Relaxed surfaces of CsBa3F4CN5 (P-42m)

Miller indices refer to the conventional cell with roughly a = 6.2 Å, c = 13.8 Å. A slab's termination, or an adsorbate's site, needn't be the most stable one. Unless it was free, the lattice is the bulk crystal's, which may come from another functional.

A (001) slab (6 Ba, 2 C, 2 Cs, 8 F and 10 N atoms), relaxed in r2SCAN+rVV10:
28
Lattice="6.1691 0 0 0 6.1691 0 0 0 30.2367" pbc="T T F"
Cs 0 3.085 8.496
N 3.936 2.276 10.378
N 3.085 3.085 10.381
N 2.233 3.893 10.378
C 0 0 10.494
N 0.792 0.949 10.499
N 5.377 5.221 10.499
Ba 3.085 0 11.947
Ba 0 3.085 12.168
F 4.609 1.514 13.547
F 1.56 4.655 13.547
F 1.588 1.546 13.618
F 4.581 4.624 13.618
Ba 0 0 15.118
Ba 3.085 3.085 15.118
F 4.624 1.588 16.619
F 1.546 4.581 16.619
F 1.514 1.56 16.689
F 4.655 4.609 16.689
Ba 3.085 0 18.068
Ba 0 3.085 18.289
C 0 0 19.743
N 5.221 0.792 19.737
N 0.949 5.377 19.737
N 2.276 2.233 19.858
N 3.085 3.085 19.856
N 3.893 3.936 19.858
Cs 3.085 0 21.741

A (001) slab (6 Ba, 2 C, 2 Cs, 8 F and 10 N atoms), relaxed in r2SCAN+rVV10 with the first 14 atoms held:
28
Lattice="6.1691 0 0 0 6.1691 0 0 0 30.1235" pbc="T T F"
Ba 0 0 12.82
Ba 3.085 3.085 12.82
F 4.602 1.567 14.319
F 1.567 4.602 14.319
F 1.537 1.537 14.392
F 4.632 4.632 14.392
Ba 3.085 0 15.878
Ba 0 3.085 15.878
N 5.294 0.875 17.446
N 0.875 5.294 17.446
C 0 0 17.45
N 2.254 2.254 17.566
N 3.085 3.085 17.564
N 3.915 3.915 17.566
C 0 0 8.461
N 0.873 0.873 8.482
N 5.297 5.297 8.482
Ba 3.085 0 9.745
Ba 0 3.085 9.745
F 4.596 1.573 11.17
F 1.573 4.596 11.17
F 1.572 1.572 11.38
F 4.597 4.597 11.38
Cs 3.085 0 19.749
Cs 0 3.085 19.749
N 3.917 2.252 21.534
N 3.085 3.085 21.54
N 2.252 3.917 21.534

A (113) slab (24 Ba, 8 C, 8 Cs, 32 F and 40 N atoms), relaxed in r2SCAN+rVV10 with the first 50 atoms held:
112
Lattice="8.7244 0 0 4.3622 19.0596 0 0 0 28.0025" pbc="T T F"
N 8.724 12.597 11.536
N 8.724 6.299 11.674
F 4.362 1.692 11.928
F 8.724 1.682 11.939
Ba 6.543 14.386 11.927
Ba 10.906 14.386 11.927
N 3.125 5.405 12.445
C 4.362 5.408 12.448
N 5.599 5.405 12.445
Cs 2.181 8.576 12.44
Cs 6.543 8.576 12.44
N 3.188 11.661 12.353
N 4.362 11.663 12.355
N 5.537 11.661 12.353
C 8.724 11.745 12.433
Ba 4.362 18.106 12.44
Ba 8.724 18.106 12.44
N 8.724 5.49 12.526
Ba 2.181 2.767 12.954
Ba 6.543 2.767 12.954
F 4.362 15.495 13.022
F 8.724 15.543 12.971
N 8.724 10.899 13.335
N 8.724 4.686 13.382
F 2.216 0.137 13.47
F 6.508 0.137 13.47
F 6.551 13.969 14.533
F 10.898 13.969 14.533
N 4.362 9.602 14.708
N 4.362 3.304 14.845
Ba 6.543 11.391 15.098
Ba 10.906 11.391 15.098
F 8.724 17.746 15.11
F 4.362 17.756 15.1
N 7.55 8.665 15.524
N 8.724 8.667 15.526
N 9.899 8.665 15.524
N 1.237 2.41 15.616
N 7.488 2.41 15.616
C 8.724 2.413 15.62
Cs 2.181 5.581 15.612
Cs 6.543 5.581 15.612
C 4.362 8.75 15.604
Ba 4.362 15.111 15.612
Ba 8.724 15.111 15.612
N 4.362 2.495 15.697
F 4.362 12.548 16.143
Ba 6.543 18.832 16.125
Ba 10.906 18.832 16.125
F 8.724 12.5 16.194
F 2.178 0.881 8.264
F 6.546 0.881 8.264
N 4.362 15.79 8.612
F 4.362 4.554 8.812
F 8.724 4.639 8.824
Ba 6.419 17.437 8.835
Ba 11.03 17.437 8.835
N 7.548 14.804 9.157
N 8.724 14.806 9.161
N 9.901 14.804 9.157
Ba 4.362 2.062 9.308
Ba 8.724 2.119 9.267
Cs 6.739 11.385 9.318
Cs 10.71 11.385 9.318
C 4.362 14.82 9.383
N 7.487 8.352 9.483
C 8.724 8.356 9.47
N 9.962 8.352 9.483
F 8.724 18.331 9.739
Ba 2.183 5.776 9.768
Ba 6.541 5.776 9.768
F 4.362 18.602 9.846
N 4.362 7.47 9.907
N 4.362 8.643 9.947
N 4.362 9.807 10.039
N 4.362 13.88 10.177
F 2.15 3.082 10.324
F 6.574 3.082 10.324
F 6.525 17.005 11.349
F 10.924 17.005 11.349
N 4.362 7.923 16.523
N 4.362 1.688 16.553
F 6.509 16.162 16.648
F 10.94 16.162 16.648
F 6.538 11.033 17.7
F 10.911 11.033 17.7
N 8.724 6.889 17.848
N 8.724 0.106 18.145
C 8.724 5.667 18.086
N 8.724 4.462 18.252
Ba 2.177 8.411 18.307
Ba 6.547 8.411 18.307
F 4.362 14.827 18.272
F 8.724 14.855 18.298
Cs 2.142 2.678 18.731
Cs 6.583 2.678 18.731
N 7.49 18.342 18.712
C 8.724 18.349 18.717
N 9.959 18.342 18.712
N 3.184 5.735 18.822
N 4.362 5.741 18.824
N 5.54 5.735 18.822
Ba 4.362 12.078 18.754
Ba 8.724 12.132 18.773
N 4.362 18.389 19.024
F 8.724 9.671 19.245
Ba 6.526 15.867 19.187
Ba 10.922 15.867 19.187
F 4.362 9.594 19.396
F 6.542 13.322 19.724
F 10.907 13.322 19.724
N 4.362 17.602 19.901

A (001) slab (12 Ba, 4 C, 4 Cs, 16 F and 20 N atoms), relaxed in r2SCAN+rVV10 with the first 30 atoms held:
56
Lattice="6.1691 0 0 0 6.1691 0 0 0 44.0933" pbc="T T F"
Ba 0 0 15.118
Ba 3.085 3.085 15.118
F 4.602 1.567 16.617
F 1.567 4.602 16.617
F 1.537 1.537 16.69
F 4.632 4.632 16.69
Ba 3.085 0 18.176
Ba 0 3.085 18.176
C 0 0 19.749
N 5.294 0.875 19.744
N 0.875 5.294 19.744
N 2.254 2.254 19.864
N 3.085 3.085 19.862
N 3.915 3.915 19.864
Cs 3.085 0 22.047
Cs 0 3.085 22.047
N 3.915 2.254 24.229
N 3.085 3.085 24.232
N 2.254 3.915 24.229
C 0 0 24.345
N 0.875 0.875 24.349
N 5.294 5.294 24.349
Ba 3.085 0 25.917
Ba 0 3.085 25.917
F 4.632 1.537 27.404
F 1.537 4.632 27.404
F 1.567 1.567 27.476
F 4.602 4.602 27.476
Ba 0 0 28.975
Ba 3.085 3.085 28.975
Cs 0 3.085 8.496
N 3.936 2.276 10.378
N 3.085 3.085 10.381
N 2.233 3.893 10.378
C 0 0 10.494
N 0.792 0.949 10.499
N 5.377 5.221 10.499
Ba 3.085 0 11.947
Ba 0 3.085 12.168
F 4.609 1.514 13.547
F 1.56 4.655 13.547
F 1.588 1.546 13.618
F 4.581 4.624 13.618
F 1.514 1.56 30.546
F 4.624 1.588 30.476
F 1.546 4.581 30.476
F 4.655 4.609 30.546
Ba 3.085 0 31.925
Ba 0 3.085 32.146
C 0 0 33.599
N 5.221 0.792 33.594
N 0.949 5.377 33.594
N 2.276 2.233 33.715
N 3.085 3.085 33.712
N 3.893 3.936 33.715
Cs 3.085 0 35.598
